Relaxed structures: Sn(100) on LaInO3(100) (orthorhombic perovskite structure)

The metal film is strained to fit the substrate, and the learned potential PET-MAD placed it. DFT then relaxed the substrate's upper half and the film's two nearest planes, with the rest of the film rigid.

The strained film alone (40 Sn atoms), relaxed in r2SCAN+rVV10:
40
Lattice="0 5.7177 0 -16.4382 0 0 0 0 32.7513" pbc="T T F"
Sn -15.182 1.982 18.24
Sn -11.912 1.984 18.235
Sn -8.583 1.984 18.238
Sn -2.031 1.988 18.241
Sn -5.331 1.984 18.253
Sn -11.018 4.843 18.625
Sn -1.181 4.847 18.618
Sn -14.306 4.844 18.657
Sn -7.767 4.842 18.655
Sn -4.447 4.843 18.666
Sn -15.475 1.984 21.199
Sn -12.169 1.983 21.189
Sn -8.897 1.983 21.191
Sn -5.62 1.984 21.197
Sn -2.309 1.985 21.195
Sn -16.427 4.843 21.351
Sn -13.117 4.841 21.379
Sn -9.854 4.842 21.354
Sn -6.548 4.843 21.378
Sn -3.259 4.844 21.369
Sn -14.827 1.984 24.22
Sn -11.539 1.984 24.22
Sn -8.251 1.984 24.22
Sn -4.964 1.984 24.22
Sn -1.676 1.984 24.22
Sn -14.005 4.842 24.22
Sn -10.717 4.842 24.22
Sn -7.43 4.842 24.22
Sn -4.142 4.842 24.22
Sn -0.854 4.842 24.22
Sn -15.649 1.984 27.154
Sn -12.361 1.984 27.154
Sn -9.073 1.984 27.154
Sn -5.786 1.984 27.154
Sn -2.498 1.984 27.154
Sn -13.183 4.843 27.154
Sn -9.895 4.843 27.154
Sn -6.608 4.843 27.154
Sn -3.32 4.843 27.154
Sn -0.032 4.843 27.154

The substrate's slab alone (16 In, 16 La and 48 O atoms), relaxed in r2SCAN+rVV10:
80
Lattice="0 5.7177 0 -16.4382 0 0 0 0 32.7513" pbc="T T F"
O -16.298 1.949 5.5
O -12.473 1.949 5.5
O -8.079 1.949 5.5
O -4.254 1.949 5.5
O -14.385 5.07 6.036
O -6.166 5.07 6.036
La -10.276 2.728 6.146
La -2.057 2.728 6.146
In -16.324 0.088 6.436
In -12.447 0.088 6.436
In -8.105 0.088 6.436
In -4.227 0.088 6.436
O -10.276 0.398 6.503
O -2.057 0.398 6.503
La -14.386 2.8 6.546
La -6.167 2.8 6.546
O -11.851 4.03 7.493
O -8.699 4.03 7.493
O -3.632 4.03 7.493
O -0.48 4.03 7.493
O -15.976 1.063 8.28
O -12.79 1.062 8.282
O -7.757 1.063 8.28
O -4.57 1.062 8.282
O -14.384 3.534 9.017
O -6.165 3.534 9.017
La -10.275 5.594 8.975
La -2.056 5.594 8.975
In -16.404 2.884 9.303
In -12.365 2.883 9.303
In -8.184 2.884 9.303
In -4.146 2.883 9.303
O -10.274 2.26 9.425
O -2.055 2.26 9.425
La -14.384 0.092 9.751
La -6.165 0.092 9.751
O -11.841 4.599 10.513
O -8.707 4.599 10.513
O -3.622 4.599 10.513
O -0.487 4.599 10.513
O -15.951 1.74 11.127
O -12.816 1.74 11.127
O -7.732 1.74 11.127
O -4.597 1.74 11.127
La -10.274 2.95 11.889
La -2.055 2.95 11.889
O -14.384 5.118 12.215
O -6.165 5.118 12.215
In -12.294 0.024 12.337
In -8.255 0.024 12.337
In -4.075 0.024 12.337
In -0.036 0.024 12.337
O -10.275 0.674 12.623
O -2.056 0.674 12.623
La -14.386 2.735 12.666
La -6.167 2.735 12.666
O -11.865 3.923 13.36
O -8.678 3.92 13.357
O -3.646 3.923 13.36
O -0.459 3.92 13.357
O -15.961 1.171 14.145
O -12.809 1.171 14.146
O -7.742 1.171 14.145
O -4.59 1.171 14.146
O -14.386 3.256 15.138
O -6.167 3.256 15.138
La -10.278 5.659 15.092
La -2.059 5.659 15.092
In -12.215 2.947 15.204
In -8.338 2.947 15.203
In -3.996 2.947 15.204
In -0.119 2.947 15.203
La -14.386 5.587 15.493
La -6.167 5.587 15.493
O -10.277 2.211 15.603
O -2.057 2.211 15.603
O -12.19 4.809 16.14
O -8.364 4.808 16.139
O -3.97 4.809 16.14
O -0.145 4.808 16.139

The strained film alone (40 Sn atoms), relaxed in r2SCAN+rVV10:
40
Lattice="0 5.7177 0 -16.4382 0 0 0 0 32.7513" pbc="T T F"
Sn -13.614 0.243 18.158
Sn -10.326 0.243 18.158
Sn -7.039 0.243 18.158
Sn -3.751 0.243 18.158
Sn -0.463 0.243 18.158
Sn -14.669 3.101 18.158
Sn -11.381 3.101 18.158
Sn -8.094 3.101 18.158
Sn -4.806 3.101 18.158
Sn -1.518 3.101 18.158
Sn -16.319 0.248 21.055
Sn -13.032 0.248 21.055
Sn -9.744 0.248 21.055
Sn -6.456 0.248 21.055
Sn -3.169 0.248 21.055
Sn -15.247 3.107 21.055
Sn -11.96 3.107 21.055
Sn -8.672 3.107 21.055
Sn -5.385 3.107 21.055
Sn -2.097 3.107 21.055
Sn -13.727 0.249 23.991
Sn -10.439 0.249 23.991
Sn -7.152 0.249 23.991
Sn -3.864 0.249 23.991
Sn -0.577 0.249 23.991
Sn -14.549 3.108 23.991
Sn -11.261 3.108 23.991
Sn -7.974 3.108 23.991
Sn -4.686 3.108 23.991
Sn -1.399 3.108 23.991
Sn -16.193 0.25 26.924
Sn -12.905 0.25 26.924
Sn -9.618 0.25 26.924
Sn -6.33 0.25 26.924
Sn -3.042 0.25 26.924
Sn -15.371 3.108 26.924
Sn -12.083 3.108 26.924
Sn -8.796 3.108 26.924
Sn -5.508 3.108 26.924
Sn -2.22 3.108 26.924
